Relaxed crystal structures

CaNiGe2 (Cmcm), relaxed in PBEsol:
{"group": "Cmcm", "cell": {"a": 4.166, "b": 17.038, "c": 4.034}, "sites": [["Ca", "4c", 0, 0.1089, 0.25], ["Ni", "4c", 0, 0.3218, 0.25], ["Ge", "4c", 0, 0.4569, 0.25], ["Ge", "4c", 0, 0.7504, 0.25]]}

Ca4Ni4Ge3 (Cmcm), relaxed in r2SCAN:
{"group": "Cmcm", "cell": {"a": 4.151, "b": 10.354, "c": 19.668}, "sites": [["Ca", "4a", 0, 0, 0], ["Ca", "4c", 0, 0.2697, 0.25], ["Ca", "8f", 0, 0.4427, 0.6501], ["Ni", "8f", 0, 0.1556, 0.6426], ["Ni", "8f", 0, 0.2715, 0.5338], ["Ge", "4c", 0, 0.9669, 0.25], ["Ge", "8f", 0, 0.2846, 0.0869]]}

TbNiGe2 (Cmcm), relaxed in r2SCAN:
{"group": "Cmcm", "cell": {"a": 4.098, "b": 16.622, "c": 4.131}, "sites": [["Tb", "4c", 0, 0.1084, 0.25], ["Ni", "4c", 0, 0.3207, 0.25], ["Ge", "4c", 0, 0.4582, 0.25], ["Ge", "4c", 0, 0.7491, 0.25]]}

UNi2Ge2 (I4/mmm), relaxed in r2SCAN:
{"group": "I4/mmm", "cell": {"a": 4.13, "c": 9.462}, "sites": [["U", "2a", 0, 0, 0], ["Ni", "4d", 0, 0.5, 0.25], ["Ge", "4e", 0, 0, 0.3683]]}
